Relaxed surfaces of Sc3C4 (I4/m)

Miller indices refer to the conventional cell with roughly a = 10.6 Å, c = 15.2 Å. A slab's termination, or an adsorbate's site, needn't be the most stable one. Unless it was free, the lattice is the bulk crystal's, which may come from another functional.

A (110) slab (80 C and 60 Sc atoms), relaxed in r2SCAN with the first 56 atoms held:
140
Lattice="10.6651 0 0 -0.2233 10.6628 0 0 0 29.0906" pbc="T T F"
Sc 8.1 0.436 11.936
Sc 5.715 2.742 11.949
Sc 2.622 5.771 11.949
Sc 0.266 8.107 11.936
C 4.172 4.26 11.978
C 9.413 9.612 11.955
Sc 0.559 0.571 12.517
C 7.554 4.093 12.623
C 3.934 7.638 12.623
C 9.494 2.192 12.685
C 8.519 3.144 12.677
Sc 5.734 5.855 12.702
C 2.965 8.583 12.677
C 1.993 9.538 12.685
Sc 3.61 0.631 13.429
C 2.069 2.113 13.441
Sc 0.555 3.622 13.429
Sc 8.841 5.934 13.408
C 7.274 7.428 13.413
Sc 5.747 8.963 13.408
Sc 8.766 8.952 14.112
C 7.413 0.068 14.165
C 6.434 1.015 14.167
C 5.43 1.924 14.164
Sc 3.675 3.752 14.179
C 1.81 5.469 14.164
C 0.88 6.454 14.167
C -0.088 7.413 14.165
Sc 9.258 1.378 14.912
Sc 7.108 3.484 14.912
C 5.682 4.88 14.912
C 4.759 5.783 14.912
Sc 3.334 7.179 14.912
Sc 1.184 9.285 14.912
Sc 6.767 6.91 15.645
Sc 1.675 1.711 15.712
C 10.529 3.25 15.659
C 9.562 4.209 15.657
C 8.632 5.194 15.66
C 5.012 8.739 15.66
C 4.008 9.648 15.657
C 3.028 10.595 15.659
Sc 4.694 1.7 16.416
C 3.168 3.235 16.411
Sc 1.601 4.729 16.416
Sc 9.887 7.041 16.395
C 8.373 8.55 16.383
Sc 6.832 10.032 16.395
C 8.449 1.125 17.139
C 7.477 2.08 17.147
Sc 4.708 4.807 17.122
C 1.923 7.518 17.147
C 0.948 8.471 17.139
C 6.508 3.024 17.201
C 2.887 6.569 17.201
Sc 9.882 10.091 17.307
C 10.265 0.494 7.243
C 0.279 10.273 7.243
Sc 8.835 1.999 7.621
Sc 6.654 4.032 7.597
Sc 3.892 6.737 7.597
Sc 1.813 8.875 7.621
C 9.477 4.358 8.222
C 8.444 5.254 8.196
C 5.076 8.552 8.196
C 4.159 9.566 8.222
Sc 1.561 1.594 8.271
C 10.441 3.417 8.274
C 3.197 10.511 8.274
Sc 6.876 7.022 8.374
Sc 4.666 1.692 8.943
C 3.13 3.196 8.905
Sc 1.594 4.701 8.943
Sc 9.865 7.003 8.967
C 8.331 8.507 9.002
Sc 6.795 10.009 8.967
C 7.349 2.149 9.632
C 1.995 7.392 9.632
Sc 9.901 10.111 9.595
C 8.347 1.202 9.69
C 6.385 3.139 9.683
C 3.005 6.449 9.683
C 1.027 8.37 9.69
Sc 4.647 4.745 9.848
C 1.048 1.071 10.353
C 6.251 6.383 10.422
Sc 10.174 2.585 10.455
Sc 7.79 4.891 10.465
Sc 4.727 7.891 10.465
Sc 2.372 10.226 10.455
C 5.339 0.015 11.178
C 4.364 0.961 11.162
Sc 2.613 2.669 11.189
C 0.869 4.383 11.162
C -0.097 5.338 11.178
C 9.589 6.283 11.161
Sc 7.837 8.002 11.202
C 6.081 9.719 11.161
C 1.024 1.045 17.871
Sc 10.16 2.564 17.857
Sc 7.818 4.878 17.855
C 6.249 6.382 17.863
Sc 4.713 7.919 17.855
Sc 2.35 10.211 17.857
C 5.325 0.008 18.595
C 4.35 0.959 18.607
Sc 2.626 2.682 18.598
C 0.867 4.369 18.607
C -0.103 5.324 18.595
C 9.594 6.277 18.634
Sc 7.823 7.988 18.6
C 6.075 9.724 18.634
Sc 8.073 0.458 19.547
Sc 5.747 2.76 19.48
Sc 2.639 5.803 19.48
Sc 0.289 8.081 19.547
C 9.412 9.611 19.55
C 4.184 4.273 19.572
Sc 0.567 0.579 20.012
Sc 5.792 5.915 19.988
C 9.447 2.284 20.065
C 8.49 3.231 20.092
C 7.526 4.171 20.075
C 4.013 7.612 20.075
C 3.053 8.556 20.092
C 2.086 9.493 20.065
Sc 3.579 0.602 20.751
C 2.085 2.129 20.812
Sc 0.526 3.591 20.751
Sc 8.807 5.949 20.815
C 7.287 7.441 20.799
Sc 5.763 8.93 20.815
Sc 3.499 3.573 21.523
C 6.313 0.824 21.629
C 5.329 1.722 21.56
C 1.61 5.364 21.56
C 0.692 6.329 21.629
C 10.408 7.279 21.645
Sc 8.724 8.909 21.57
C 7.059 10.558 21.645

A (110) slab (80 C and 60 Sc atoms), relaxed in r2SCAN:
140
Lattice="10.6651 0 0 -0.2233 10.6628 0 0 0 29.824" pbc="T T F"
C 5.651 8.238 7.802
Sc 2.233 8.721 7.839
C 0.827 10.12 7.894
Sc 8.387 2.906 8.116
C 4.756 9.127 8.114
C -0.046 3.215 8.241
Sc 1.519 1.506 8.273
C 10.025 4.471 8.3
C 8.781 5.1 8.337
Sc 7.188 6.739 8.292
C 3.899 9.957 8.717
Sc 1.728 4.485 8.908
Sc 7.032 9.795 8.881
C 3.241 2.921 8.978
C 8.512 8.306 9.034
Sc 4.803 1.528 9.072
Sc 10.087 6.832 9.091
C 3.107 6.236 9.524
C 8.436 1.064 9.571
Sc 10.118 9.952 9.568
C 6.548 2.955 9.699
C 2.126 7.134 9.7
Sc 4.788 4.566 9.781
C 1.234 8.125 9.916
C 7.462 1.958 10.006
Sc 4.79 7.777 10.17
C 6.335 6.241 10.309
C 1.112 1.002 10.45
Sc 10.256 2.476 10.43
Sc 7.888 4.773 10.508
Sc 2.464 10.149 10.496
C 0.963 4.284 11.136
C 6.161 9.62 11.055
Sc 2.723 2.554 11.21
C -0.022 5.206 11.227
Sc 7.921 7.895 11.193
C 5.241 10.596 11.242
C 4.48 0.866 11.287
C 9.692 6.163 11.302
Sc 8.166 0.371 11.835
C 4.269 4.184 11.938
Sc 2.717 5.677 11.858
Sc 5.861 2.638 11.998
Sc 0.336 8.024 12.045
C 9.493 9.511 11.982
C 3.975 7.596 12.446
Sc 0.608 0.5 12.532
C 3.044 8.548 12.635
C 9.545 2.128 12.658
C 8.561 3.074 12.676
C 7.62 4.049 12.735
Sc 5.785 5.791 12.662
C 2.069 9.478 12.774
Sc 5.763 8.917 13.307
Sc 0.613 3.575 13.377
C 7.287 7.38 13.396
Sc 3.676 0.589 13.519
C 2.133 2.069 13.468
Sc 8.859 5.894 13.503
C 7.43 0.043 14.072
C 6.459 0.995 14.148
C 1.831 5.459 14.061
Sc 8.764 8.934 14.105
Sc 3.738 3.719 14.171
C 0.883 6.416 14.178
C 5.47 1.917 14.262
C -0.066 7.385 14.261
Sc 9.276 1.347 14.83
Sc 3.328 7.176 14.821
C 5.685 4.881 14.944
C 4.757 5.782 14.88
Sc 7.113 3.487 15.003
Sc 1.166 9.316 14.994
C 10.508 3.278 15.563
C 9.559 4.247 15.646
C 4.972 8.745 15.562
Sc 1.678 1.729 15.719
Sc 6.704 6.944 15.653
C 3.983 9.668 15.676
C 8.611 5.204 15.763
C 3.012 10.62 15.752
Sc 1.583 4.768 16.321
Sc 6.766 10.074 16.305
C 3.155 3.283 16.428
Sc 9.829 7.088 16.447
C 8.309 8.594 16.356
Sc 4.679 1.745 16.517
C 8.373 1.185 17.05
C 2.822 6.614 17.089
C 1.88 7.589 17.148
C 7.398 2.115 17.189
Sc 4.656 4.872 17.162
C 0.897 8.535 17.166
Sc 9.834 10.162 17.292
C 6.467 3.067 17.378
C 0.949 1.152 17.842
Sc 10.106 2.639 17.779
Sc 4.581 8.025 17.826
C 6.173 6.479 17.886
Sc 7.724 4.985 17.966
Sc 2.276 10.292 17.989
C 0.75 4.5 18.522
C 5.962 9.796 18.537
C 5.201 0.066 18.582
Sc 2.521 2.768 18.631
C 10.463 5.457 18.597
Sc 7.719 8.109 18.614
C 9.479 6.379 18.688
C 4.281 1.043 18.769
Sc 7.978 0.514 19.328
Sc 2.554 5.89 19.316
Sc 0.186 8.187 19.394
C 9.33 9.661 19.374
C 4.106 4.421 19.515
Sc 5.651 2.886 19.654
C 2.98 8.705 19.818
C 9.208 2.538 19.908
Sc 5.654 6.097 20.043
C 8.316 3.528 20.124
C 3.894 7.708 20.125
Sc 0.324 0.71 20.256
C 7.335 4.426 20.3
C 2.005 9.599 20.253
Sc 0.354 3.831 20.733
C 1.93 2.357 20.79
C 7.201 7.742 20.846
Sc 5.639 9.135 20.752
Sc 3.41 0.868 20.943
Sc 8.714 6.177 20.916
C 6.543 0.706 21.107
Sc 3.253 3.924 21.532
C 1.66 5.562 21.487
C 0.417 6.192 21.524
C 10.488 7.447 21.583
Sc 8.923 9.157 21.551
C 5.686 1.535 21.71
Sc 2.055 7.757 21.708
C 9.615 0.543 21.93
Sc 8.209 1.942 21.985
C 4.791 2.425 22.022

A (001) slab (80 C and 60 Sc atoms), relaxed in r2SCAN with the first 50 atoms held:
140
Lattice="10.5529 0 0 0 10.5529 0 0 0 28.8158" pbc="T T F"
C 0 0 12.454
Sc 5.276 0 13.1
C 3.135 1.015 13.1
Sc 8.471 1.044 13.1
Sc 1.044 2.081 13.1
C 6.328 2.145 13.1
Sc 4.149 3.018 13.1
C 9.538 3.135 13.1
Sc 7.535 4.149 13.1
C 2.145 4.225 13.1
Sc 0 5.276 13.1
C 8.407 6.328 13.1
Sc 3.018 6.404 13.1
C 1.015 7.418 13.1
Sc 6.404 7.535 13.1
C 4.225 8.407 13.1
Sc 9.509 8.471 13.1
Sc 2.081 9.509 13.1
C 7.418 9.538 13.1
C 0 0 13.746
Sc 5.276 5.276 15.07
Sc 6.332 2.123 15.238
Sc 2.123 4.221 15.238
Sc 8.43 6.332 15.238
Sc 4.221 8.43 15.238
Sc 3.159 1.032 15.265
Sc 9.521 3.159 15.265
Sc 1.032 7.394 15.265
Sc 7.394 9.521 15.265
C 4.23 3.174 15.471
C 7.379 4.23 15.471
C 3.174 6.323 15.471
C 6.323 7.379 15.471
C 5.276 0 15.552
C 8.406 1.089 15.633
C 1.089 2.147 15.633
C 0 5.276 15.552
C 9.463 8.406 15.633
C 2.147 9.463 15.633
Sc 0 0 15.741
C 4.223 3.169 16.833
C 7.384 4.223 16.833
C 3.169 6.33 16.833
C 6.33 7.384 16.833
C 5.276 0 16.91
C 0 5.276 16.91
C 8.445 1.054 16.987
C 1.054 2.108 16.987
C 9.499 8.445 16.987
C 2.108 9.499 16.987
Sc 0 0 7.455
Sc 3.176 1.058 7.73
Sc 9.495 3.176 7.73
Sc 1.058 7.376 7.73
Sc 7.376 9.495 7.73
Sc 6.329 2.111 7.786
Sc 2.111 4.224 7.786
Sc 5.276 5.276 7.839
Sc 8.442 6.329 7.786
Sc 4.224 8.442 7.786
C 8.459 1.048 7.873
C 1.048 2.094 7.873
C 9.505 8.459 7.873
C 2.094 9.505 7.873
C 5.276 0 7.961
C 4.221 3.16 7.981
C 7.393 4.221 7.981
C 0 5.276 7.961
C 3.16 6.332 7.981
C 6.332 7.393 7.981
C 5.276 0 9.346
C 8.419 1.073 9.256
C 1.073 2.133 9.256
C 0 5.276 9.346
C 9.48 8.419 9.256
C 2.133 9.48 9.256
C 4.236 3.175 9.364
C 7.378 4.236 9.364
C 3.175 6.317 9.364
C 6.317 7.378 9.364
Sc 0 0 10.461
C 8.414 1.082 10.607
C 1.082 2.139 10.607
C 9.47 8.414 10.607
C 2.139 9.47 10.607
C 5.276 0 10.7
C 4.223 3.166 10.722
C 7.387 4.223 10.722
C 0 5.276 10.7
C 3.166 6.329 10.722
C 6.329 7.387 10.722
Sc 3.157 1.03 10.921
Sc 6.332 2.124 10.946
Sc 9.523 3.157 10.921
Sc 2.124 4.221 10.946
Sc 5.276 5.276 10.948
Sc 8.428 6.332 10.946
Sc 1.03 7.396 10.921
Sc 4.221 8.428 10.946
Sc 7.396 9.523 10.921
C 4.2 3.151 18.191
C 7.402 4.2 18.191
Sc 5.276 5.276 18.215
C 3.151 6.353 18.191
C 6.353 7.402 18.191
C 5.276 0 18.251
C 8.467 1.037 18.339
C 1.037 2.086 18.339
C 0 5.276 18.251
C 9.516 8.467 18.339
C 2.086 9.516 18.339
Sc 6.313 2.115 18.524
Sc 2.115 4.24 18.524
Sc 8.438 6.313 18.524
Sc 4.24 8.438 18.524
Sc 3.135 1.046 18.596
Sc 9.506 3.135 18.596
Sc 1.046 7.418 18.596
Sc 7.418 9.506 18.596
Sc 0 0 18.773
C 5.276 5.276 20.401
C 6.29 2.118 20.595
C 2.118 4.263 20.595
C 8.435 6.29 20.595
C 4.263 8.435 20.595
Sc 5.276 0 20.688
C 3.101 1.042 20.67
Sc 4.206 3.105 20.671
C 9.51 3.101 20.67
Sc 7.448 4.206 20.671
Sc 0 5.276 20.688
Sc 3.105 6.347 20.671
Sc 6.347 7.448 20.671
C 1.042 7.452 20.67
C 7.452 9.51 20.67
Sc 8.245 1.148 20.756
Sc 1.148 2.308 20.756
Sc 9.405 8.245 20.756
Sc 2.308 9.405 20.756
C 5.276 5.276 21.677

A (100) slab (80 C and 60 Sc atoms), relaxed in r2SCAN with the first 56 atoms held:
140
Lattice="10.5529 0 0 0 15.2398 0 0 0 24.4378" pbc="T T F"
Sc 3.018 0 10.584
C 3.129 5.087 10.622
C 3.129 10.153 10.622
C 8.407 0 10.66
Sc 8.43 2.138 10.656
C 3.174 2.371 10.665
C 3.169 3.733 10.658
Sc 8.435 5.455 10.68
Sc 3.195 7.62 10.667
C 8.411 7.62 10.696
Sc 8.435 9.785 10.68
C 3.169 11.507 10.658
C 3.174 12.869 10.665
Sc 8.43 13.102 10.656
Sc 0 0 11.711
Sc 5.276 1.97 11.711
C 0 2.452 11.711
C 0 3.81 11.711
Sc 5.276 4.979 11.711
C 0 5.168 11.711
C 5.276 6.974 11.711
Sc 0 7.62 11.711
C 5.276 8.266 11.711
C 0 10.072 11.711
Sc 5.276 10.261 11.711
C 0 11.43 11.711
C 0 12.788 11.711
Sc 5.276 13.27 11.711
Sc 2.118 5.455 12.743
C 2.142 7.62 12.726
Sc 2.118 9.785 12.743
C 2.145 0 12.763
Sc 7.535 0 12.839
Sc 2.123 2.138 12.767
C 7.379 2.371 12.758
C 7.384 3.733 12.765
C 7.424 5.087 12.801
Sc 7.358 7.62 12.756
C 7.424 10.153 12.801
C 7.384 11.507 12.765
C 7.379 12.869 12.758
Sc 2.123 13.102 12.767
Sc 9.521 2.165 13.829
C 4.23 2.371 13.814
C 4.223 3.733 13.819
Sc 9.497 5.482 13.834
Sc 4.232 7.62 13.793
Sc 9.497 9.758 13.834
C 4.223 11.507 13.819
C 4.23 12.869 13.814
Sc 9.521 13.075 13.829
C 9.538 0 13.853
C 4.187 5.087 13.859
C 9.502 7.62 13.857
C 4.187 10.153 13.859
Sc 4.149 0 13.97
C 7.585 0 7.544
Sc 7.513 2.074 7.474
C 2.25 3.899 7.512
C 2.244 5.239 7.512
Sc 7.488 5.567 7.506
Sc 7.488 9.673 7.506
C 2.244 10.001 7.512
C 2.25 11.34 7.512
Sc 7.513 13.166 7.474
Sc 2.262 0 7.576
C 2.28 2.565 7.579
Sc 2.259 7.62 7.59
C 2.28 12.675 7.579
C 7.528 7.62 7.668
C 4.121 0 8.617
Sc 4.209 2.138 8.602
C 9.426 2.46 8.572
C 9.434 3.806 8.585
C 9.413 5.149 8.598
Sc 4.191 5.48 8.571
C 4.149 7.62 8.636
Sc 4.191 9.76 8.571
C 9.413 10.091 8.598
C 9.434 11.434 8.585
C 9.426 12.78 8.572
Sc 4.209 13.102 8.602
Sc 9.458 0 8.666
Sc 9.438 7.62 8.717
C 1.051 0 9.424
Sc 6.382 0 9.387
Sc 1.03 2.192 9.495
C 6.336 2.341 9.522
C 6.341 5.048 9.473
Sc 1.043 5.455 9.476
C 1.041 7.62 9.477
Sc 1.043 9.784 9.476
C 6.341 10.192 9.473
C 6.336 12.899 9.522
Sc 1.03 13.048 9.495
Sc 6.311 7.62 9.595
C 6.325 3.703 9.68
C 6.325 11.537 9.68
Sc 1.159 7.62 14.745
C 1.083 5.307 14.845
C 1.083 9.933 14.845
C 1.058 2.553 14.884
C 1.058 12.687 14.884
Sc 1.072 0 14.981
Sc 6.322 2.156 14.981
Sc 6.338 5.44 15.03
C 6.315 7.62 14.997
Sc 6.338 9.8 15.03
Sc 6.322 13.084 14.981
C 6.346 0 15.087
C 1.023 3.945 15.323
C 1.023 11.295 15.323
C 8.439 2.585 15.824
Sc 8.423 7.62 15.774
C 8.439 12.655 15.824
C 3.195 0 15.943
Sc 8.538 0 15.863
Sc 3.117 2.182 15.904
C 8.464 3.926 15.915
Sc 3.155 5.45 15.881
C 3.181 7.62 15.873
Sc 3.155 9.79 15.881
C 8.464 11.314 15.915
Sc 3.117 13.058 15.904
C 8.528 5.285 15.964
C 8.528 9.955 15.964
Sc 10.427 2.711 16.824
Sc 0.037 5.571 16.771
Sc 0.037 9.669 16.771
Sc 10.427 12.529 16.824
Sc 5.085 0 16.924
C 5.084 2.553 16.909
Sc 5.075 7.62 16.901
C 5.084 12.687 16.909
C 5.102 3.889 16.964
C 5.116 5.232 16.962
C 5.116 10.008 16.962
C 5.102 11.351 16.964
C 10.485 0.629 17.215
C 10.485 14.611 17.215

A (101) slab (80 C and 60 Sc atoms), relaxed in r2SCAN with the first 78 atoms held:
140
Lattice="10.5529 0 0 -5.2764 9.2684 0 0 0 32.7234" pbc="T T F"
C -1.089 9.224 11.719
C 5.276 3.792 11.763
Sc -2.118 5.628 11.78
Sc 9.497 0.295 11.924
C 3.129 5.964 11.942
C -4.223 7.656 11.875
C 2.142 2.683 12.23
Sc 7.358 2.666 12.254
C 3.169 7.056 12.742
C -4.23 8.773 12.655
C 0 5.277 12.791
Sc 1.032 8.951 12.76
Sc 5.276 5.432 12.899
Sc 4.232 2.076 13.107
C -1.051 2.039 13.159
Sc 2.118 4.453 13.476
C 3.174 8.172 13.523
C 0 6.393 13.564
Sc -2.123 8.369 13.649
C 7.424 4.723 13.733
Sc 1.128 1.543 13.876
C 6.292 1.476 13.973
C 0 7.51 14.337
Sc -1.055 3.81 14.358
C -3.169 5.856 14.474
C 4.187 4.121 14.603
Sc 5.276 7.906 14.612
Sc 8.294 0.899 14.806
C 3.131 0.855 14.869
Sc 6.308 3.242 15.225
C -3.174 6.981 15.244
C 4.223 5.256 15.341
C 1.047 3.403 15.354
Sc 2.123 7.167 15.384
Sc 5.276 0.257 15.733
Sc 3.153 2.615 16.083
C 1.054 4.526 16.126
C 4.23 6.379 16.112
C 8.45 2.802 16.222
Sc -1.032 6.54 16.242
C 2.145 8.927 16.598
Sc -3.018 8.883 16.66
Sc 0 1.876 16.855
C 1.089 5.661 16.864
C -2.108 3.926 16.992
C 5.276 2.273 17.129
Sc 6.332 5.973 17.109
C -1.015 8.306 17.494
Sc 4.149 8.24 17.59
C -2.147 5.059 17.733
Sc 7.399 1.414 17.818
C 2.103 1.61 17.943
C 5.276 3.389 17.902
Sc 3.159 5.329 17.991
C -4.225 7.743 18.307
Sc 1.044 7.706 18.36
Sc 0 4.351 18.568
Sc 4.245 0.831 18.707
C 2.108 2.726 18.725
C 5.276 4.506 18.675
C 9.506 1.009 18.812
Sc -2.081 7.116 19.213
C 3.135 7.099 19.237
Sc 1.055 0.219 19.543
C 2.147 3.819 19.525
C -1.054 2.126 19.591
C 6.366 0.558 19.748
Sc 7.394 4.155 19.687
C 0 5.991 19.704
Sc 5.276 6.522 20.071
C -1.089 3.216 20.394
C 0 7.053 20.439
Sc 3.159 8.888 20.455
C 6.33 1.648 20.551
Sc 4.221 3.555 20.6
C -2.147 9.225 20.618
C -3.135 5.944 20.906
Sc 2.081 5.927 20.93
Sc 4.344 3.289 7.675
Sc 0.776 8.583 7.66
C 6.448 1.458 7.817
Sc 2.25 5.666 8.12
C -1.355 8.992 8.072
C 6.394 2.671 8.303
C 3.384 0.833 8.484
Sc 1.065 2.699 8.486
C 4.236 5.058 8.8
C -4.785 8.515 8.886
Sc -1 5.049 8.989
Sc -2.86 7.497 8.987
C 3.067 2.002 9.074
C 2.177 7.647 9.213
Sc 8.365 2.021 9.326
C 0.149 0.354 9.439
C 1.069 4.551 9.592
Sc 6.311 4.467 9.78
Sc 5.268 0.998 9.933
Sc 4.339 6.907 9.909
C 2.139 8.739 10.019
C -0.063 1.534 10.059
C -1.031 6.954 10.25
C -2.138 3.881 10.49
Sc 3.185 3.936 10.598
C 7.443 0.561 10.839
Sc 1.072 6.315 10.901
Sc 2.086 0.893 11.005
C 5.281 2.73 11.014
C -1.03 8.043 11.039
C 6.388 6.581 11.061
Sc -0.011 3.321 11.433
C 3.118 1.091 21.338
C 6.288 2.751 21.333
Sc 1.02 2.888 21.347
C 5.285 8.527 21.44
Sc -1.076 5.251 21.743
Sc 0.013 8.72 21.665
C 4.234 5.274 21.886
C 0.003 0.387 22.185
C 3.15 2.164 22.168
Sc -3.116 7.703 22.211
Sc 8.362 2.317 22.39
Sc 6.398 4.822 22.518
C 2.25 7.638 22.454
C 0.966 4.7 22.614
C -0.008 1.458 22.976
C 2.046 8.867 22.957
Sc 4.453 7.157 23.063
C 6.915 0.762 23.324
C -1.055 7.003 23.33
Sc 2.936 4.097 23.361
Sc 5.214 2.044 23.473
C -2.179 4.061 23.597
Sc 0.973 6.424 23.821
C 6.403 6.66 23.809
C -1.135 8.26 23.807
C 4.133 0.242 24.097
Sc 2.084 1.228 24.114
Sc -0.027 3.403 24.223
Sc -2.457 5.884 24.708
C 1.963 3.07 24.944
